Relaxed surfaces of AlF3 (Fd-3m)

Miller indices refer to the conventional cell with roughly a = 9.6 Å. A slab's termination, or an adsorbate's site, needn't be the most stable one. Unless it was free, the lattice is the bulk crystal's, which may come from another functional.

A (221) slab (28 Al and 84 F atoms), relaxed in r2SCAN:
112
Lattice="6.8121 0 0 0 20.4364 0 0 0 25.1666" pbc="T T F"
F 5.209 7.715 6.339
F 4.639 13.955 6.521
F 3.36 0.71 6.852
F 6.158 16.502 7.109
F 1.561 2.713 7.644
F 4.061 18.863 7.705
Al 5.182 7.278 7.892
F 1.157 12.932 7.867
Al 5.25 17.626 7.94
F 6.559 18.891 7.925
Al 4.604 14.711 7.962
F 3.945 16.351 7.966
Al 3.608 0.129 8.38
F 5.417 0.574 8.405
F 6.494 6.347 8.49
F 3.846 6.362 8.459
F 1.85 19.964 8.619
F 3.191 14.097 8.826
Al 0.168 20.365 8.86
F 5.148 8.556 9.051
F 5.786 14.594 9.124
Al 1.805 2.792 9.29
F 3.048 4.137 9.333
F 3.162 1.573 9.372
Al 1.768 13.132 9.375
F 0.477 4.094 9.464
F 0.586 1.456 9.601
F 5.288 17.56 9.699
F 1.755 6.249 9.956
F 2.929 11.982 10.091
F 0.438 12.13 10.146
F 4.001 19.715 10.065
Al 0.081 5.634 10.195
Al 3.437 5.639 10.152
F 5.164 5.156 10.315
F 6.547 19.644 10.391
F 3.882 7.254 10.829
F 1.629 14.251 10.757
F 6.414 7.262 10.858
Al 5.132 8.538 10.927
F 3.831 9.773 10.922
F 6.374 9.815 10.874
Al 5.118 18.737 11.056
F 1.849 2.899 11.161
F 5.061 11.917 11.499
Al 3.373 11.339 11.726
Al 6.786 11.394 11.686
F 0.501 5.015 11.824
F 3.063 5.005 11.777
F 3.804 17.773 11.833
F 1.675 10.785 11.923
F 6.338 17.738 11.924
F 0.386 12.918 12.549
F 2.926 12.914 12.5
F 5.093 19.891 12.451
Al 1.796 3.974 12.583
Al 1.643 14.192 12.583
F 0.386 15.466 12.617
F 5.093 8.493 12.716
F 2.926 15.47 12.666
F 6.338 10.646 13.242
F 1.675 17.599 13.243
F 0.501 2.932 13.343
F 3.804 10.611 13.334
F 3.063 2.942 13.39
Al 3.373 17.045 13.441
Al 6.786 16.99 13.48
F 5.061 16.467 13.667
F 1.849 5.048 14.006
Al 5.118 9.647 14.11
F 3.831 18.61 14.245
Al 5.132 19.846 14.24
F 3.882 0.694 14.337
F 6.414 0.685 14.308
F 6.374 18.569 14.292
F 1.629 14.133 14.409
F 6.547 8.74 14.775
F 5.164 2.791 14.852
Al 0.081 2.314 14.971
Al 3.437 2.308 15.015
F 0.438 16.254 15.02
F 4.001 8.669 15.102
F 2.929 16.402 15.075
F 1.755 1.699 15.211
F 5.288 10.824 15.468
F 0.586 6.491 15.566
F 0.477 3.854 15.703
F 3.048 3.811 15.834
F 3.162 6.375 15.795
Al 1.768 15.252 15.792
Al 1.805 5.156 15.876
F 5.786 13.79 16.043
F 5.148 19.828 16.116
Al 0.168 8.019 16.306
F 3.191 14.287 16.341
F 1.85 8.42 16.548
F 3.846 1.586 16.707
F 6.494 1.6 16.677
F 5.417 7.374 16.761
Al 3.608 7.818 16.787
F 6.559 9.493 17.242
Al 5.25 10.758 17.226
F 3.945 12.033 17.201
Al 4.604 13.672 17.204
Al 5.182 0.669 17.274
F 1.157 15.452 17.299
F 1.561 5.234 17.522
F 4.061 9.521 17.461
F 6.158 11.882 18.057
F 3.36 7.237 18.315
F 4.639 14.429 18.645
F 5.209 0.233 18.828

A (100) slab (12 Al and 36 F atoms), relaxed in r2SCAN:
48
Lattice="6.8121 0 0 0 6.8121 0 0 0 28.3707" pbc="T T F"
F 2.447 1.177 6.81
F 0.959 5.636 6.81
F 1.703 3.406 7.707
Al 1.831 1.683 8.244
Al 1.575 5.129 8.244
F 1.703 0 8.914
F 0.42 2.102 9.317
F 2.986 4.71 9.317
F 3.081 2.108 9.407
F 0.325 4.704 9.407
F 5.109 3.406 9.976
Al 3.421 3.44 10.561
Al 6.797 3.373 10.561
F 1.703 3.406 11.105
F 6.386 2.109 11.767
F 3.834 2.168 11.795
F 6.384 4.644 11.795
F 3.832 4.703 11.767
F 5.109 0 12.384
Al 5.104 1.704 12.982
Al 5.114 5.108 12.982
F 5.109 3.406 13.583
F 3.833 1.271 14.187
F 6.38 1.276 14.184
F 3.839 5.536 14.184
F 6.385 5.542 14.187
F 1.703 0 14.788
Al 0.001 0.005 15.389
Al 3.405 6.807 15.389
F 5.109 0 15.987
F 0.465 1.275 16.576
F 3 1.277 16.604
F 0.406 5.535 16.604
F 2.941 5.537 16.576
F 1.703 3.406 17.265
Al 1.737 1.688 17.81
Al 1.67 5.124 17.81
F 1.703 0 18.395
F 0.405 2.028 18.964
F 3.001 4.784 18.964
F 3.007 2.123 19.054
F 0.399 4.689 19.054
F 5.109 3.406 19.456
Al 6.793 3.278 20.127
Al 3.426 3.534 20.127
F 1.703 3.406 20.664
F 6.286 2.662 21.56
F 3.933 4.15 21.56

A (210) slab (20 Al and 60 F atoms), relaxed in r2SCAN with the first 30 atoms held:
80
Lattice="9.6338 0 0 -4.8169 10.7709 0 0 0 24.6909" pbc="T T F"
F 3.613 4.313 10.463
F 8.43 0.81 10.725
Al 7.225 2.154 10.73
F 6.021 3.498 10.735
Al 4.817 7.54 10.73
F -3.613 10.766 10.997
F 1.812 5.924 11.268
F 5.414 5.924 11.268
F 6.021 1.082 11.54
F 3.613 0.267 11.812
Al 4.817 4.308 11.807
F -3.613 8.35 11.802
Al -2.408 9.694 11.807
F 3.613 7.535 12.074
F 4.22 2.693 12.345
F 7.822 2.693 12.345
F -1.204 8.622 12.617
Al 4.817 1.077 12.884
F 3.613 5.119 12.879
Al 2.408 6.463 12.884
F 1.204 7.807 12.889
F 6.021 4.304 13.151
F -3.005 10.232 13.423
F 0.597 10.232 13.423
F 1.204 5.39 13.694
F 6.021 1.887 13.956
Al 7.225 3.231 13.961
F -1.204 4.575 13.966
Al 0 8.617 13.961
F 3.613 1.072 14.228
F 6.378 0.486 6.473
F 1.03 3.172 7.083
F 8.277 2.436 7.389
F -2.119 7.069 7.49
Al 7.326 1.06 7.655
F -0.672 4.937 7.947
F 3.001 4.986 8.043
F -0.546 8.481 8.215
F 3.665 10.684 8.247
Al -0.529 6.619 8.337
Al 0.069 3.262 8.425
F -3.421 9.794 8.509
F 1.121 6.564 8.808
Al -2.3 8.367 8.798
F 0.563 1.559 9.028
F 6.535 1.503 9.118
F 5.912 7.51 9.348
F 1.112 4.106 9.609
Al 2.441 5.379 9.561
Al -4.737 10.748 9.633
F 3.553 6.813 9.712
F -1.251 3.157 9.767
F -1.403 6.848 9.788
F -1.779 9.244 10.223
F 4.264 9.183 10.17
F -0.607 6.988 14.457
F 3.043 6.955 14.532
F 8.378 2.231 14.901
Al -0.004 5.403 15.012
F -1.217 9.376 14.99
Al 2.435 0.015 15.103
F 1.113 1.295 15.059
F 1.16 8.595 15.369
F 0.529 3.825 15.602
F 6.508 3.847 15.562
F -3.676 9.561 15.744
F 3.472 8.982 16.034
F 1.147 6.224 16.097
Al 2.381 7.517 16.066
Al 0.087 2.19 16.243
F -1.268 5.477 16.382
F 2.896 0.36 16.667
F 8.972 0.573 16.755
Al 4.744 9.747 16.926
Al 7.271 4.316 17.041
F 8.294 2.99 17.288
F 3.014 7.093 17.522
F 1.082 2.271 17.56
F 6.291 4.851 18.208
F 5.031 9.212 18.424

A (111) slab (16 Al and 48 F atoms), relaxed in r2SCAN with the first 20 atoms held:
64
Lattice="6.8121 0 0 0 11.799 0 0 0 25.0442" pbc="T T F"
Al 0 0 10.787
Al 3.406 0 10.787
Al 1.703 2.95 10.787
Al 0 5.899 10.787
Al 3.406 5.899 10.787
Al 5.109 8.849 10.787
F 0.43 1.718 11.132
F 2.977 1.718 11.132
F 5.109 5.412 11.132
F 3.836 7.618 11.132
F 6.383 7.618 11.132
F 1.703 11.312 11.132
F 1.703 3.446 12.522
F 0.43 5.651 12.522
F 2.977 5.651 12.522
F 5.109 9.345 12.522
F 3.836 11.551 12.522
F 6.383 11.551 12.522
Al 1.703 4.916 13.568
Al 5.109 10.816 13.568
F 5.11 6.859 6.538
F 1.703 1.777 6.712
F 1.704 10.981 7.262
Al 1.703 0.703 7.961
Al 5.109 6.889 8.146
F 3.807 6.143 8.996
F 6.41 6.142 8.996
F 5.11 8.382 8.995
F 0.341 0.291 9.064
F 3.066 0.291 9.064
F 1.703 2.402 9.115
F 0.426 4.213 10.446
F 2.979 4.213 10.443
F 1.702 6.413 10.429
F 3.832 10.053 10.443
F 6.386 10.054 10.442
F 5.109 0.467 10.488
F 3.082 4.241 14.503
F 1.815 6.469 14.52
F 3.767 9.958 14.504
F 5.065 0.424 14.686
F 6.31 10.036 14.664
F 0.54 4.276 14.775
F 3.89 2.276 15.9
F 0.399 8.047 15.879
F 6.451 2.229 16.043
F 1.683 10.286 15.959
Al 3.471 3.953 16.176
F 5.142 4.439 16.245
Al 1.663 6.871 16.21
Al 3.371 9.886 16.196
Al 5.13 1.009 16.482
F 2.826 8.173 16.518
Al 6.771 9.783 16.451
Al 0.085 3.875 16.624
F 2.999 5.687 16.629
F 4.975 9.317 16.694
F 3.747 11.498 16.695
F 6.348 11.5 16.733
F 1.9 3.482 16.767
F 0.526 5.723 16.81
F 0.481 9.348 17.986
F 4.921 1.514 18.051
F 6.62 3.758 18.247

A (531) slab (28 Al and 84 F atoms), relaxed in r2SCAN with the first 43 atoms held:
112
Lattice="11.799 0 0 -1.9665 11.6339 0 0 0 25.3225" pbc="T T F"
F 0.496 6.813 10.628
F 9.336 2.827 10.826
F 4.668 4.275 10.829
F 9.097 0.289 11.027
F 10.568 5.029 11.24
F 2.702 7.931 11.236
Al 2.95 4.487 11.337
Al 8.849 4.487 11.337
Al 7.866 10.304 11.337
F 3.198 1.044 11.438
F 7.131 3.945 11.435
F 8.601 8.686 11.647
F 1.231 4.7 11.845
F 8.362 6.148 11.849
F 5.403 2.162 12.047
Al 0 5.983 12.151
F 6.395 9.804 12.256
F 3.437 5.818 12.454
F 10.568 7.266 12.458
F 3.198 3.281 12.656
F 4.668 8.021 12.868
F 8.601 10.923 12.865
Al 3.933 1.662 12.966
Al 2.95 7.479 12.966
Al 8.849 7.479 12.966
F 9.097 4.035 13.067
F 1.231 6.937 13.063
F 4.668 0.043 13.276
F 7.131 7.692 13.474
F 2.462 9.139 13.477
F -0.496 5.154 13.675
Al 5.899 8.975 13.78
F 2.462 1.162 13.884
F 9.336 8.81 14.082
F 4.668 10.258 14.086
F 9.097 6.272 14.284
F 4.668 2.28 14.493
F -1.231 11.013 14.497
Al 9.832 4.654 14.594
Al 2.95 10.471 14.594
Al 8.849 10.471 14.594
F 3.198 7.027 14.695
F 7.131 9.929 14.691
F 3.812 8.229 6.07
F 8.171 4.578 6.654
F 0.289 0.434 7.185
F 5.964 9.076 7.172
Al 4.025 8.93 7.527
F 2.41 9.832 7.518
F 2.671 2.096 7.996
F 8.255 10.436 7.991
Al 7.647 4.673 8.207
F 6.868 6.162 8.35
F 0.974 7.936 8.289
Al 6.561 10.197 8.346
F 8.256 0.267 8.504
F 8.524 2.83 8.45
Al 0.969 9.861 8.541
F -0.734 10.088 8.464
F 4.673 10.093 8.703
Al 9.76 11.562 8.711
F 3.438 7.834 8.788
F 6.308 3.763 8.965
F 1.39 11.485 9.033
F 10.493 1.196 9.142
Al 2.859 1.547 9.553
Al 8.825 1.593 9.636
F 8.688 4.988 9.637
F 1.175 0.799 9.725
F 4.643 1.986 9.659
Al 1.922 7.43 9.741
F 6.933 9.582 9.923
F 2.614 5.759 9.983
F 1.351 9.259 10.097
F 7.129 1.691 10.261
F 2.404 3.16 10.296
F 9.26 10.689 10.287
Al 5.871 2.96 10.49
F 5.868 5.075 14.561
F 10.597 3.039 14.932
F 1.219 10.662 15.108
F 10.35 0.453 15.189
Al 2.002 0.334 15.36
F 5.345 8.222 15.403
F 5.405 0.17 15.702
F 8.525 4.214 15.721
F 0.721 1.549 15.788
F 3.199 9.349 15.938
F 6.651 2.453 16.051
Al 5.398 4.851 16.102
F 10.704 5.334 16.091
Al 10.809 1.838 16.23
Al 3.784 7.713 16.193
F 3.161 1.272 16.327
Al 4.889 1.788 16.258
F 9.083 9.949 16.372
F 4.346 3.584 16.494
F 1.568 4.751 16.459
F 9.091 1.961 16.681
F 4.726 6.272 16.735
Al 7.868 3.23 17.044
F -0.445 11.08 16.969
F 6.662 4.615 17.234
Al 0.12 4.819 17.232
F -0.473 3.156 17.359
F 2.807 7.526 17.513
F 11.048 0.632 17.645
Al 9.851 10.728 17.703
F 5.231 1.615 17.889
F 8.365 3.382 18.601
F -0.097 5.581 18.653
F 9.814 9.95 19.117

A (211) slab (24 Al and 72 F atoms), relaxed in r2SCAN:
96
Lattice="6.8121 0 0 0 16.6863 0 0 0 25.719" pbc="T T F"
F 4.573 0.346 6.329
F 5.323 5.268 6.45
F 1.634 14.279 6.654
F 0.454 10.829 7.295
F 3.001 12.07 7.596
F 3.888 14.697 7.811
Al 4.529 16.283 7.773
Al 5.321 5.792 7.976
Al 2.245 13.687 8.07
F 5.272 7.474 8.273
F 3.227 0.395 8.717
F 5.25 11.724 8.734
F 0.741 12.935 8.764
F 5.84 16.457 8.776
Al 0.208 11.229 8.893
F 4.016 5.243 8.97
F 6.631 5.251 8.964
F 1.674 15.212 9.097
F 4.031 9.587 9.165
Al 3.553 11.43 9.189
F 6.57 9.474 9.276
F 1.904 10.837 9.525
F 3.107 13.173 9.609
Al 5.264 8.504 9.875
Al 2.039 16.617 9.972
F 1.917 5.911 10.221
F 1.834 1.666 10.293
F 4.021 7.311 10.459
F 6.528 7.28 10.463
Al 0.228 5.593 10.766
Al 3.599 5.582 10.759
F 6.605 11.466 10.775
F 3.999 11.375 10.937
F 0.643 3.838 10.98
F 3.175 3.825 10.955
F 0.715 16.291 11.147
F 5.317 5.199 11.157
F 3.267 16.224 11.158
F 5.314 9.328 11.48
Al 1.912 2.792 11.756
Al 5.379 11.08 11.983
F 5.363 0.316 12.368
F 0.707 5.957 12.426
F 0.662 1.738 12.521
F 3.203 1.705 12.459
F 3.222 5.941 12.459
F 5.359 12.828 12.545
Al 0.258 0.004 12.842
Al 3.664 16.682 12.877
F 1.953 3.858 13.174
F 4.068 14.948 13.198
F 4.113 10.729 13.293
F 6.628 10.746 13.26
F 6.609 14.981 13.26
F 1.957 16.37 13.351
Al 1.972 5.606 13.736
Al 5.318 13.894 13.963
F 1.908 7.358 14.239
F 4.121 0.396 14.572
F 6.673 0.462 14.561
F 1.911 11.487 14.562
F 4.049 12.848 14.739
F 0.593 5.311 14.782
F 6.581 12.861 14.764
F 3.199 5.22 14.944
Al 0.193 11.104 14.96
Al 3.634 11.093 14.953
F 0.615 9.375 15.26
F 3.122 9.407 15.256
F 5.24 15.02 15.426
F 5.323 10.775 15.498
Al 5.445 0.069 15.747
Al 1.858 8.182 15.844
F 6.513 3.513 16.11
F 5.31 5.849 16.194
F 3.164 7.212 16.443
Al 0.147 5.256 16.53
F 5.08 1.474 16.622
F 0.625 7.099 16.554
F 0.61 11.443 16.749
Al 3.614 5.457 16.826
F 3.225 11.436 16.755
F 2.434 0.23 16.943
F 4.147 3.751 16.955
F 1.844 4.963 16.985
F 6.633 16.291 17.002
F 1.865 9.212 17.446
Al 5.651 2.999 17.649
Al 1.915 10.894 17.743
Al 1.123 0.403 17.946
F 0.482 1.989 17.908
F 6.408 4.616 18.123
F 3.86 5.858 18.424
F 5.04 2.408 19.065
F 1.917 11.418 19.269
F 1.167 16.34 19.39
